Relaxed structures from a DFT study of Cu on Si's site at the Si core of the basal 90° Shockley partial in SiC (P63mc)

They can include metastable forms and reference structures, such as a clean host or a free molecule. Learned potentials proposed many of the starting structures, and made any amorphous part.

The defect in the dipole's cell (C448CuSi447, charge -1), relaxed in r2SCAN:
896
Lattice="19.5527 -20.1928 -1.5565 17.7566 20.1928 1.5522 0 0 12.3107" pbc="T T T"
Si 8.974 -2.385 -0.184
C 8.889 -5.502 -0.063
C 17.574 -17.965 -0.018
Si 19.365 -17.343 -0.012
C 19.454 -15.451 -0.012
Si 15.938 -14.793 -0.015
Si 21.242 -14.826 -0.012
C 15.972 -12.903 -0.013
C 21.283 -12.924 -0.013
Si 14.208 -12.27 -0.014
Si 19.512 -12.289 -0.012
Si 24.853 -12.312 -0.02
C 14.206 -10.397 -0.013
C 19.52 -10.399 -0.011
C 24.865 -10.403 -0.014
Si 12.43 -9.785 -0.014
Si 17.743 -9.765 -0.011
Si 23.083 -9.759 -0.011
Si 28.433 -9.761 -0.016
C 12.413 -7.912 -0.019
C 17.72 -7.873 -0.009
C 23.075 -7.852 -0.008
C 28.44 -7.834 -0.009
Si 8.883 -7.351 -0.035
Si 14.172 -7.28 -0.011
Si 19.491 -7.242 -0.008
Si 24.857 -7.202 -0.007
Si 30.23 -7.202 -0.017
C 14.131 -5.403 -0.007
C 19.437 -5.354 -0.004
C 24.827 -5.299 -0.003
C 30.253 -5.283 -0.02
Si 10.645 -4.885 -0.018
Si 5.407 -4.812 -0.021
Si 15.877 -4.747 -0.004
Si 21.205 -4.709 -0.005
Si 32.071 -4.684 -0.014
Si 26.615 -4.627 0.022
C 10.653 -3.054 -0.007
C 5.488 -2.925 -0.019
C 15.775 -2.857 0.005
C 21.09 -2.817 -0.005
C 32.149 -2.777 -0.02
Si 13.992 -2.253 0.006
Si 3.787 -2.239 0.01
Si 19.276 -2.2 0.001
Si 24.657 -2.132 0.015
Si 30.353 -2.101 -0.034
C 13.788 -0.366 0.031
C 19.067 -0.315 0.006
C 36.003 -0.303 -0.009
C 26.563 -2.709 0.069
C 4.052 -0.346 0.07
Si 5.93 0.243 0.122
Si 11.995 0.229 0.073
Si 27.094 0.61 0.259
Si 9.408 0.205 1.203
C 8.071 -3.027 1.363
C 8.97 2.095 1.413
C 20.228 -17.981 1.53
C 22.119 -15.468 1.528
C 16.804 -15.433 1.523
Si 23.919 -14.853 1.521
Si 18.582 -14.809 1.525
C 13.331 -12.875 1.526
C 18.623 -12.914 1.526
C 23.954 -12.942 1.521
Si 16.857 -12.28 1.525
Si 22.178 -12.298 1.525
C 11.552 -10.402 1.527
C 16.86 -10.397 1.526
C 22.19 -10.399 1.527
C 27.54 -10.412 1.522
Si 9.774 -9.804 1.523
Si 15.085 -9.773 1.527
Si 20.408 -9.764 1.528
Si 25.76 -9.757 1.525
C 9.765 -7.939 1.511
C 15.064 -7.891 1.526
C 20.39 -7.866 1.531
C 25.761 -7.838 1.531
Si 11.53 -7.322 1.526
Si 16.825 -7.255 1.53
Si 22.167 -7.228 1.531
Si 27.545 -7.187 1.534
C 6.256 -5.455 1.516
C 11.509 -5.461 1.53
C 16.773 -5.37 1.534
C 22.118 -5.339 1.535
C 27.549 -5.271 1.545
Si 8.029 -4.876 1.457
Si 13.243 -4.785 1.531
Si 18.53 -4.725 1.535
Si 23.891 -4.677 1.537
Si 29.366 -4.643 1.53
C 2.885 -2.871 1.54
C 13.168 -2.894 1.544
C 18.416 -2.834 1.539
C 23.776 -2.797 1.537
C 29.42 -2.737 1.527
Si 6.371 -2.358 1.526
Si 11.398 -2.31 1.528
Si 16.617 -2.216 1.545
Si 21.953 -2.176 1.538
Si 33.103 -2.17 1.522
C 1.34 -0.317 1.548
C 21.712 -0.299 1.54
C 33.344 -0.278 1.493
Si 19.92 0.323 1.545
Si 35.148 0.337 1.519
Si 29.852 0.424 1.493
Cu 25.161 0.475 1.477
C 3.352 2.193 1.549
C 19.742 2.218 1.548
C 30.068 2.305 1.546
Si 5.181 2.795 1.544
Si 10.756 2.757 1.516
Si 16.164 2.82 1.549
Si 31.848 2.899 1.535
C 5.249 4.695 1.535
C 10.691 4.659 1.532
C 16.073 4.712 1.545
C 21.407 4.745 1.55
C 31.921 4.785 1.538
Si 7.057 5.306 1.509
Si 12.474 5.315 1.541
Si 17.847 5.352 1.546
Si 28.438 5.477 1.545
C 7.078 7.227 1.527
C 12.446 7.226 1.542
C 17.801 7.25 1.545
C 23.123 7.282 1.548
C 28.437 7.34 1.54
Si 10.657 7.854 1.538
Si 16.017 7.869 1.545
Si 21.348 7.883 1.546
Si 26.656 7.919 1.547
C 10.659 9.772 1.542
C 16.008 9.765 1.544
C 21.33 9.765 1.544
C 26.646 9.782 1.538
Si 14.23 10.403 1.544
Si 19.56 10.394 1.544
Si 24.869 10.384 1.541
C 14.25 12.31 1.546
C 19.571 12.287 1.544
C 24.866 12.253 1.535
Si 16.038 12.93 1.546
Si 21.347 12.898 1.542
C 16.092 14.825 1.548
C 21.388 14.781 1.542
Si 17.888 15.45 1.548
Si 16.249 17.995 1.549
Si 27.6 -2.086 1.589
C 11.157 -0.42 1.594
C 16.398 -0.331 1.562
Si 3.148 0.302 1.566
Si 14.578 0.285 1.585
C 14.388 2.178 1.552
C 24.99 2.444 1.582
Si 21.498 2.852 1.552
Si 26.677 3.014 1.606
C 26.694 4.877 1.57
Si 23.161 5.395 1.555
C 17.999 17.347 1.554
C 27.986 -0.201 1.685
C 6.744 -0.523 1.758
C 8.277 -0.526 2.471
Si 8.808 -2.357 2.906
Si 8.883 -7.338 3.046
C 8.878 -5.477 3.02
C 30.761 -0.241 2.979
Si 32.525 0.364 3.033
Si 7.943 2.719 2.972
C 7.956 4.641 3.026
C 17.568 -17.965 3.059
Si 19.361 -17.342 3.065
C 19.451 -15.45 3.064
Si 15.949 -14.781 3.065
Si 21.24 -14.824 3.065
C 15.979 -12.896 3.066
C 21.282 -12.923 3.064
Si 14.211 -12.273 3.067
Si 19.511 -12.289 3.065
Si 24.855 -12.314 3.058
C 14.209 -10.4 3.066
C 19.52 -10.399 3.067
C 24.867 -10.404 3.064
Si 12.434 -9.79 3.064
Si 17.742 -9.766 3.067
Si 23.084 -9.759 3.066
Si 28.432 -9.76 3.064
C 12.419 -7.922 3.06
C 17.72 -7.874 3.069
C 23.075 -7.852 3.07
C 28.44 -7.833 3.073
Si 14.175 -7.28 3.064
Si 19.49 -7.242 3.07
Si 24.857 -7.202 3.07
Si 30.23 -7.202 3.073
C 14.134 -5.404 3.066
C 19.435 -5.354 3.074
C 24.827 -5.299 3.074
C 30.254 -5.283 3.078
Si 5.408 -4.818 3.065
Si 10.618 -4.829 3.05
Si 15.876 -4.744 3.073
Si 21.202 -4.709 3.074
Si 32.077 -4.692 3.07
Si 26.609 -4.616 3.075
C 5.494 -2.94 3.073
C 10.575 -2.934 3.058
C 15.773 -2.852 3.081
C 21.084 -2.819 3.077
C 32.165 -2.795 3.071
C 26.551 -2.691 3.077
Si 3.782 -2.248 3.079
Si 13.983 -2.246 3.088
Si 19.272 -2.198 3.079
Si 24.647 -2.092 3.053
Si 30.385 -2.108 3.059
C 3.97 -0.35 3.108
C 13.703 -0.364 3.143
C 19.054 -0.315 3.077
C 24.317 -0.282 3.103
C 35.992 -0.302 3.069
Si 5.765 0.24 3.146
Si 0.497 0.32 3.09
Si 17.258 0.31 3.089
Si 22.575 0.342 3.072
C 6.068 2.13 3.067
C 11.666 2.12 3.088
C 17.079 2.204 3.085
C 22.374 2.241 3.091
C 32.699 2.257 3.067
Si 2.485 2.829 3.091
Si 13.46 2.782 3.092
Si 18.84 2.839 3.083
Si 24.109 2.911 3.096
Si 34.476 2.87 3.07
Si 29.277 3.014 3.093
C 13.381 4.681 3.082
C 18.748 4.729 3.084
C 24.036 4.805 3.11
C 29.309 4.865 3.08
Si 9.761 5.278 3.066
Si 15.163 5.334 3.085
Si 20.511 5.368 3.085
Si 25.788 5.447 3.101
Si 31.073 5.443 3.079
C 9.76 7.207 3.075
C 15.125 7.238 3.084
C 20.467 7.261 3.085
C 25.774 7.318 3.09
Si 7.979 7.862 3.069
Si 13.336 7.86 3.083
Si 18.688 7.875 3.084
Si 23.997 7.902 3.087
Si 29.315 7.927 3.081
C 13.332 9.767 3.083
C 18.673 9.765 3.083
C 23.985 9.772 3.08
Si 11.553 10.42 3.081
Si 16.9 10.398 3.083
Si 22.213 10.389 3.082
C 11.567 12.345 3.084
C 16.918 12.298 3.084
C 22.217 12.271 3.08
Si 18.699 12.918 3.084
Si 23.99 12.869 3.074
Si 13.363 12.954 3.083
C 18.751 14.808 3.086
C 13.406 14.855 3.083
Si 20.536 15.427 3.084
Si 15.215 15.469 3.085
C 15.318 17.368 3.085
Si 18.907 17.979 3.093
Si 11.825 0.22 3.189
C 27.543 2.406 3.154
Si 27.814 0.588 3.434
Si 8.34 0.214 4.294
C 8.057 -3.005 4.497
Si 29.931 0.542 4.456
C 8.797 2.081 4.503
C 20.227 -17.979 4.603
Si 22.034 -17.361 4.608
C 22.118 -15.466 4.602
C 16.805 -15.434 4.603
Si 23.919 -14.851 4.596
Si 18.583 -14.81 4.605
C 13.325 -12.885 4.605
C 18.623 -12.914 4.605
C 23.953 -12.942 4.597
Si 16.858 -12.28 4.605
Si 22.178 -12.297 4.602
C 11.552 -10.405 4.603
C 16.861 -10.397 4.606
C 22.19 -10.399 4.605
C 27.539 -10.413 4.599
Si 9.774 -9.805 4.598
Si 15.086 -9.771 4.605
Si 20.409 -9.763 4.606
Si 25.76 -9.756 4.603
C 9.767 -7.941 4.584
C 15.063 -7.888 4.605
C 20.391 -7.865 4.609
C 25.76 -7.836 4.609
Si 11.529 -7.319 4.59
Si 16.825 -7.254 4.608
Si 22.168 -7.226 4.609
Si 27.541 -7.178 4.612
C 6.256 -5.461 4.597
C 11.508 -5.455 4.583
C 16.772 -5.37 4.612
C 22.121 -5.335 4.613
C 27.53 -5.247 4.623
Si 8.02 -4.867 4.556
Si 13.25 -4.795 4.605
Si 18.529 -4.725 4.613
Si 23.899 -4.675 4.615
Si 29.329 -4.601 4.606
C 2.887 -2.865 4.62
C 13.183 -2.915 4.616
C 18.414 -2.833 4.618
C 23.799 -2.793 4.617
C 29.328 -2.631 4.6
Si 11.417 -2.363 4.628
Si 6.375 -2.299 4.609
Si 16.617 -2.216 4.621
Si 21.952 -2.17 4.613
Si 33.113 -2.172 4.601
C 1.355 -0.318 4.637
C 16.41 -0.33 4.628
C 21.67 -0.294 4.602
C 33.337 -0.28 4.588
Si 14.602 0.287 4.643
Si 19.894 0.324 4.615
Si 35.143 0.338 4.606
Si 25.076 0.375 4.604
C 3.366 2.187 4.633
C 14.403 2.181 4.626
C 19.728 2.219 4.623
C 24.963 2.283 4.649
C 30.14 2.39 4.615
Si 10.688 2.684 4.6
Si 5.201 2.781 4.627
Si 16.171 2.823 4.624
Si 21.479 2.858 4.617
Si 31.886 2.936 4.612
C 10.658 4.619 4.611
C 5.256 4.685 4.615
C 16.077 4.713 4.623
C 21.399 4.75 4.626
C 26.665 4.842 4.648
C 31.942 4.81 4.616
Si 7.064 5.293 4.588
Si 12.457 5.295 4.618
Si 17.849 5.353 4.623
Si 23.147 5.415 4.628
Si 28.426 5.453 4.627
C 7.081 7.22 4.604
C 12.438 7.215 4.619
C 17.803 7.251 4.623
C 23.117 7.294 4.627
C 28.429 7.323 4.621
Si 10.655 7.854 4.615
Si 16.018 7.869 4.622
Si 21.343 7.888 4.624
Si 26.652 7.917 4.624
C 10.658 9.772 4.618
C 16.008 9.765 4.621
C 21.328 9.768 4.621
C 26.645 9.779 4.616
Si 14.231 10.405 4.621
Si 19.558 10.395 4.622
Si 24.869 10.386 4.617
C 14.25 12.313 4.621
C 19.57 12.287 4.622
C 24.867 12.257 4.612
Si 16.038 12.931 4.622
Si 21.346 12.897 4.62
C 16.091 14.827 4.623
C 21.387 14.779 4.621
Si 17.888 15.451 4.625
C 17.998 17.35 4.63
Si 16.245 17.995 4.626
Si 27.359 -2.057 4.665
C 6.593 -0.403 4.688
Si 3.176 0.297 4.665
Si 26.665 2.978 4.674
C 11.027 -0.533 4.838
C 26.871 -0.229 4.797
C 9.484 -0.554 5.514
Si 8.975 -2.385 5.971
C 17.578 -17.965 6.136
Si 19.367 -17.343 6.143
C 19.455 -15.45 6.143
Si 15.939 -14.794 6.141
Si 21.243 -14.825 6.143
C 15.972 -12.903 6.142
C 21.284 -12.924 6.142
Si 14.207 -12.272 6.141
Si 19.513 -12.289 6.143
Si 24.853 -12.312 6.135
C 14.206 -10.398 6.142
C 19.521 -10.398 6.144
C 24.865 -10.403 6.141
Si 12.43 -9.786 6.14
Si 17.743 -9.765 6.144
Si 23.084 -9.758 6.144
Si 28.433 -9.762 6.139
C 12.413 -7.912 6.136
C 17.72 -7.873 6.146
C 23.075 -7.851 6.148
C 28.441 -7.835 6.145
Si 8.883 -7.351 6.12
Si 14.172 -7.279 6.144
Si 19.49 -7.241 6.148
Si 24.858 -7.203 6.149
Si 30.232 -7.205 6.136
C 8.889 -5.502 6.093
C 14.131 -5.403 6.148
C 30.257 -5.289 6.131
Si 10.645 -4.885 6.137
Si 5.407 -4.812 6.134
Si 32.075 -4.688 6.14
C 10.653 -3.054 6.148
C 5.488 -2.925 6.136
C 32.157 -2.783 6.134
Si 30.365 -2.107 6.118
C 24.227 -0.266 6.133
C 36 -0.303 6.14
C 30.633 -0.215 6.061
Si 22.486 0.344 6.141
Si 32.483 0.372 6.113
C 11.693 2.122 6.144
C 32.697 2.257 6.148
Si 7.954 2.722 6.091
C 7.959 4.644 6.126
Si 9.762 5.282 6.145
Si 7.979 7.862 6.146
C 19.435 -5.353 6.152
C 24.829 -5.298 6.156
Si 15.877 -4.746 6.152
Si 21.202 -4.707 6.151
Si 26.613 -4.619 6.184
C 15.776 -2.855 6.161
C 21.082 -2.816 6.154
C 26.558 -2.687 6.243
Si 13.993 -2.252 6.162
Si 3.787 -2.238 6.165
Si 19.269 -2.197 6.158
Si 24.629 -2.118 6.171
C 13.789 -0.365 6.187
C 4.051 -0.346 6.225
C 19.05 -0.313 6.166
Si 11.996 0.229 6.229
Si 0.491 0.322 6.162
Si 17.246 0.31 6.174
C 6.099 2.139 6.183
C 17.074 2.203 6.168
C 22.349 2.244 6.161
C 27.517 2.359 6.223
Si 13.472 2.794 6.156
Si 18.836 2.838 6.164
Si 24.07 2.931 6.158
Si 29.265 2.95 6.168
Si 34.477 2.868 6.153
C 13.386 4.688 6.158
C 18.746 4.728 6.164
C 24.03 4.806 6.163
C 29.296 4.825 6.164
Si 15.167 5.337 6.16
Si 20.509 5.368 6.164
Si 25.782 5.446 6.177
Si 31.063 5.428 6.156
C 9.761 7.209 6.152
C 15.127 7.24 6.16
C 20.466 7.261 6.164
C 25.771 7.316 6.166
Si 13.337 7.859 6.157
Si 18.687 7.875 6.163
Si 23.995 7.904 6.164
Si 29.311 7.924 6.157
C 13.334 9.765 6.158
C 18.673 9.765 6.161
C 23.984 9.773 6.158
Si 11.555 10.415 6.158
Si 16.9 10.398 6.161
Si 22.212 10.389 6.16
C 11.572 12.333 6.16
C 16.917 12.298 6.161
C 22.216 12.271 6.158
Si 18.699 12.918 6.161
Si 23.991 12.866 6.153
Si 13.366 12.95 6.162
C 18.751 14.81 6.163
C 13.412 14.85 6.163
Si 20.537 15.43 6.162
Si 15.218 15.468 6.163
C 15.325 17.367 6.164
Si 18.908 17.98 6.172
Si 5.93 0.243 6.277
Si 27.157 0.542 6.513
Si 9.408 0.205 7.358
C 8.071 -3.027 7.518
Si 8.029 -4.876 7.613
C 33.354 -0.279 7.645
Si 25.076 0.532 7.563
C 8.97 2.096 7.569
C 20.229 -17.981 7.686
C 22.119 -15.468 7.683
C 16.808 -15.432 7.678
Si 23.92 -14.853 7.677
Si 18.584 -14.809 7.68
C 13.328 -12.877 7.681
C 18.624 -12.913 7.681
C 23.954 -12.942 7.676
Si 16.858 -12.28 7.68
Si 22.179 -12.298 7.68
C 11.551 -10.405 7.68
C 16.861 -10.397 7.681
C 22.191 -10.399 7.682
C 27.541 -10.413 7.677
Si 9.774 -9.804 7.678
Si 15.086 -9.773 7.681
Si 20.409 -9.763 7.684
Si 25.761 -9.759 7.68
C 9.766 -7.939 7.666
C 15.064 -7.891 7.681
C 20.39 -7.865 7.686
C 25.763 -7.841 7.685
Si 11.53 -7.322 7.681
Si 16.825 -7.255 7.685
Si 22.167 -7.228 7.687
Si 27.547 -7.19 7.688
C 6.255 -5.455 7.671
C 11.509 -5.461 7.685
C 16.773 -5.37 7.69
C 22.117 -5.337 7.691
C 27.555 -5.273 7.698
Si 13.243 -4.784 7.686
Si 18.529 -4.725 7.691
Si 23.891 -4.681 7.691
Si 29.379 -4.656 7.684
C 2.885 -2.87 7.696
C 13.169 -2.894 7.699
C 18.414 -2.833 7.698
C 23.773 -2.792 7.696
C 29.451 -2.759 7.682
Si 6.371 -2.358 7.681
Si 11.398 -2.309 7.683
Si 16.615 -2.216 7.703
Si 21.939 -2.178 7.697
Si 33.11 -2.172 7.676
C 11.157 -0.42 7.75
C 1.338 -0.317 7.702
C 16.397 -0.33 7.723
C 21.691 -0.296 7.702
Si 3.147 0.302 7.721
Si 14.577 0.285 7.744
Si 19.9 0.325 7.707
Si 35.154 0.337 7.673
Si 29.921 0.395 7.664
C 3.351 2.193 7.704
C 14.389 2.178 7.709
C 19.731 2.219 7.705
C 30.085 2.291 7.705
C 24.913 2.388 7.712
Si 5.181 2.795 7.699
Si 10.757 2.757 7.672
Si 16.164 2.82 7.707
Si 21.479 2.86 7.703
Si 31.856 2.896 7.692
Si 26.661 2.996 7.749
C 5.249 4.695 7.69
C 10.691 4.659 7.687
C 16.073 4.712 7.702
C 21.401 4.748 7.706
C 31.923 4.783 7.694
C 26.667 4.854 7.724
Si 7.057 5.306 7.664
Si 12.474 5.315 7.696
Si 17.847 5.352 7.703
Si 23.152 5.402 7.71
Si 28.426 5.462 7.698
C 7.078 7.227 7.682
C 12.446 7.226 7.697
C 17.801 7.249 7.702
C 23.121 7.284 7.704
C 28.428 7.328 7.695
Si 10.657 7.854 7.693
Si 16.017 7.868 7.7
Si 21.345 7.884 7.702
Si 26.651 7.919 7.701
C 10.659 9.771 7.696
C 16.008 9.765 7.7
C 21.329 9.765 7.699
C 26.645 9.782 7.693
Si 14.23 10.402 7.699
Si 19.559 10.395 7.7
Si 24.868 10.385 7.696
C 14.25 12.31 7.7
C 19.571 12.287 7.7
C 24.866 12.253 7.691
Si 16.038 12.93 7.7
Si 21.347 12.898 7.697
C 16.092 14.825 7.702
C 21.387 14.781 7.698
Si 17.888 15.45 7.703
C 17.999 17.347 7.708
Si 16.248 17.995 7.703
Si 27.653 -2.093 7.753
C 6.744 -0.523 7.913
C 28.157 -0.238 7.872
C 8.277 -0.526 8.627
Si 8.808 -2.357 9.061
C 24.416 -0.243 9.145
Si 7.943 2.719 9.127
C 17.571 -17.964 9.217
Si 19.363 -17.342 9.222
C 19.452 -15.449 9.22
Si 15.951 -14.779 9.218
Si 21.24 -14.824 9.22
C 15.979 -12.895 9.22
C 21.282 -12.923 9.219
Si 14.211 -12.272 9.22
Si 19.511 -12.289 9.22
Si 24.855 -12.314 9.213
C 14.209 -10.4 9.22
C 19.52 -10.398 9.222
C 24.867 -10.405 9.219
Si 12.434 -9.79 9.218
Si 17.742 -9.766 9.222
Si 23.084 -9.76 9.221
Si 28.433 -9.762 9.219
C 12.419 -7.922 9.214
C 17.719 -7.874 9.224
C 23.076 -7.852 9.224
C 28.442 -7.836 9.227
Si 8.883 -7.338 9.201
Si 14.175 -7.281 9.219
Si 19.49 -7.242 9.226
Si 24.859 -7.206 9.223
Si 30.232 -7.206 9.229
C 8.878 -5.477 9.175
C 14.134 -5.404 9.221
C 19.435 -5.355 9.23
C 24.833 -5.303 9.223
C 30.26 -5.29 9.236
Si 5.408 -4.818 9.22
Si 10.618 -4.829 9.205
Si 15.876 -4.745 9.229
Si 21.201 -4.71 9.231
Si 32.083 -4.696 9.226
Si 26.619 -4.626 9.227
C 5.494 -2.94 9.228
C 10.575 -2.934 9.213
C 15.772 -2.852 9.238
C 21.083 -2.819 9.237
C 32.178 -2.802 9.228
C 26.571 -2.696 9.225
Si 3.782 -2.248 9.235
Si 13.983 -2.246 9.244
Si 19.272 -2.2 9.239
Si 24.677 -2.126 9.203
Si 30.406 -2.111 9.218
C 19.062 -0.316 9.246
C 35.993 -0.301 9.226
C 30.817 -0.248 9.157
Si 0.497 0.321 9.246
Si 22.571 0.353 9.215
Si 32.557 0.362 9.198
C 6.068 2.13 9.222
C 11.666 2.12 9.243
C 17.081 2.204 9.245
C 22.363 2.242 9.244
C 32.711 2.257 9.224
Si 2.485 2.829 9.246
Si 13.46 2.782 9.248
Si 18.841 2.839 9.245
Si 34.483 2.871 9.226
Si 29.277 3.006 9.237
C 7.956 4.641 9.181
C 13.381 4.681 9.238
C 18.749 4.728 9.243
C 29.303 4.859 9.231
Si 9.761 5.278 9.221
Si 15.164 5.334 9.241
Si 20.511 5.367 9.246
Si 31.071 5.441 9.232
C 9.76 7.207 9.231
C 15.125 7.238 9.239
C 20.467 7.26 9.242
C 25.772 7.319 9.244
Si 7.979 7.861 9.225
Si 13.336 7.86 9.238
Si 18.688 7.875 9.24
Si 23.995 7.904 9.243
Si 29.312 7.924 9.234
C 13.333 9.767 9.238
C 18.673 9.764 9.238
C 23.984 9.773 9.236
Si 11.554 10.419 9.236
Si 16.9 10.398 9.238
Si 22.212 10.39 9.237
C 11.568 12.342 9.238
C 16.917 12.298 9.239
C 22.216 12.272 9.236
Si 18.698 12.918 9.239
Si 23.99 12.869 9.229
Si 13.364 12.952 9.238
C 18.75 14.808 9.241
C 13.408 14.852 9.237
Si 20.536 15.427 9.239
Si 15.217 15.468 9.24
C 15.323 17.366 9.24
Si 18.906 17.979 9.248
C 3.969 -0.35 9.263
C 13.702 -0.365 9.3
Si 5.764 0.24 9.301
Si 11.825 0.22 9.345
Si 17.261 0.31 9.252
C 27.531 2.389 9.29
Si 24.079 2.926 9.266
C 24.035 4.802 9.259
Si 25.783 5.451 9.258
Si 27.878 0.576 9.564
Si 8.339 0.213 10.449
Si 29.963 0.552 10.608
C 9.766 -7.941 10.739
Si 11.529 -7.32 10.745
C 11.508 -5.455 10.738
Si 8.02 -4.867 10.712
C 8.056 -3.005 10.652
Si 25.124 0.37 10.743
C 8.797 2.081 10.658
Si 7.064 5.293 10.743
C 20.227 -17.979 10.76
Si 22.035 -17.361 10.764
C 22.118 -15.466 10.758
C 16.804 -15.434 10.758
Si 23.919 -14.851 10.752
Si 18.582 -14.81 10.76
C 13.328 -12.881 10.759
C 18.623 -12.914 10.76
C 23.953 -12.942 10.752
Si 16.858 -12.28 10.76
Si 22.178 -12.297 10.757
C 11.553 -10.402 10.756
C 16.86 -10.397 10.761
C 22.191 -10.399 10.76
C 27.54 -10.413 10.755
Si 9.774 -9.805 10.753
Si 15.085 -9.771 10.759
Si 20.409 -9.763 10.761
Si 25.76 -9.757 10.758
C 15.063 -7.888 10.76
C 20.391 -7.865 10.764
C 25.761 -7.838 10.763
Si 16.825 -7.255 10.763
Si 22.169 -7.228 10.764
Si 27.543 -7.183 10.766
C 6.256 -5.461 10.752
C 16.772 -5.371 10.767
C 22.122 -5.338 10.767
C 27.534 -5.255 10.774
Si 13.249 -4.796 10.76
Si 18.529 -4.726 10.769
Si 23.902 -4.682 10.759
Si 29.333 -4.605 10.759
C 2.887 -2.865 10.776
C 13.182 -2.916 10.771
C 18.413 -2.835 10.775
C 23.813 -2.799 10.75
C 29.333 -2.633 10.751
Si 11.416 -2.363 10.783
Si 6.375 -2.299 10.764
Si 16.617 -2.217 10.777
Si 21.97 -2.179 10.769
Si 33.117 -2.172 10.761
Si 27.375 -2.068 10.816
C 6.593 -0.403 10.843
C 1.354 -0.317 10.794
C 16.411 -0.331 10.786
C 21.74 -0.296 10.765
C 33.348 -0.28 10.759
Si 3.176 0.297 10.82
Si 14.603 0.287 10.8
Si 19.926 0.324 10.777
Si 35.149 0.338 10.769
C 3.366 2.187 10.788
C 14.405 2.18 10.782
C 19.741 2.217 10.784
C 24.97 2.277 10.785
C 30.146 2.401 10.764
Si 10.687 2.684 10.756
Si 5.201 2.781 10.782
Si 16.172 2.823 10.782
Si 21.493 2.852 10.794
Si 31.892 2.942 10.764
Si 26.666 2.991 10.813
C 10.657 4.619 10.767
C 5.256 4.685 10.77
C 16.078 4.713 10.779
C 21.405 4.744 10.785
C 26.666 4.849 10.796
C 31.945 4.814 10.768
Si 12.457 5.295 10.773
Si 17.849 5.353 10.781
Si 23.153 5.41 10.793
Si 28.428 5.457 10.78
C 7.081 7.219 10.76
C 12.438 7.215 10.774
C 17.803 7.25 10.779
C 23.119 7.29 10.782
C 28.43 7.326 10.776
Si 10.655 7.854 10.77
Si 16.018 7.869 10.777
Si 21.345 7.887 10.78
Si 26.653 7.918 10.78
C 10.659 9.771 10.774
C 16.008 9.765 10.777
C 21.329 9.767 10.777
C 26.645 9.78 10.77
Si 14.231 10.405 10.776
Si 19.559 10.395 10.777
Si 24.869 10.386 10.773
C 14.249 12.312 10.777
C 19.57 12.287 10.777
C 24.867 12.258 10.767
Si 16.039 12.931 10.778
Si 21.346 12.897 10.776
C 16.092 14.826 10.779
C 21.386 14.779 10.776
Si 17.888 15.451 10.78
C 17.998 17.35 10.786
Si 16.246 17.995 10.782
C 26.904 -0.233 10.896
C 11.026 -0.533 10.994
C 9.483 -0.554 11.669
C 24.324 -0.338 12.213
C 30.609 -0.206 12.226
Si 7.954 2.722 12.246
Si 0.492 0.322 12.32
Si 17.256 0.309 12.327
Si 22.585 0.336 12.329
Si 32.475 0.375 12.275
C 6.099 2.139 12.339
C 11.693 2.121 12.299
C 17.079 2.203 12.323
C 22.387 2.235 12.327
C 32.692 2.26 12.304
Si 13.472 2.794 12.311
Si 18.843 2.836 12.323
Si 24.123 2.905 12.349
Si 34.475 2.868 12.309
Si 29.271 2.968 12.312
C 7.959 4.644 12.281
C 13.386 4.688 12.313
C 18.749 4.727 12.32
C 24.042 4.798 12.318
C 29.301 4.837 12.315
Si 9.762 5.282 12.301
Si 15.166 5.337 12.315
Si 20.513 5.366 12.323
Si 25.79 5.446 12.339
Si 31.067 5.434 12.308
C 9.761 7.209 12.308
C 15.126 7.24 12.315
C 20.467 7.259 12.319
C 25.775 7.317 12.321
Si 7.979 7.862 12.302
Si 13.337 7.859 12.312
Si 18.689 7.875 12.318
Si 23.998 7.902 12.32
Si 29.315 7.929 12.312
C 13.334 9.765 12.314
C 18.673 9.764 12.316
C 23.985 9.772 12.313
Si 11.555 10.415 12.314
Si 16.9 10.398 12.316
Si 22.213 10.389 12.315
C 11.572 12.333 12.318
C 16.917 12.298 12.317
C 22.217 12.271 12.313
Si 18.699 12.918 12.317
Si 23.991 12.866 12.308
Si 13.366 12.95 12.319
C 18.751 14.809 12.318
C 13.412 14.85 12.321
Si 20.537 15.43 12.318
Si 15.219 15.467 12.32
C 15.327 17.366 12.322
Si 18.908 17.98 12.328
C 27.524 2.389 12.355
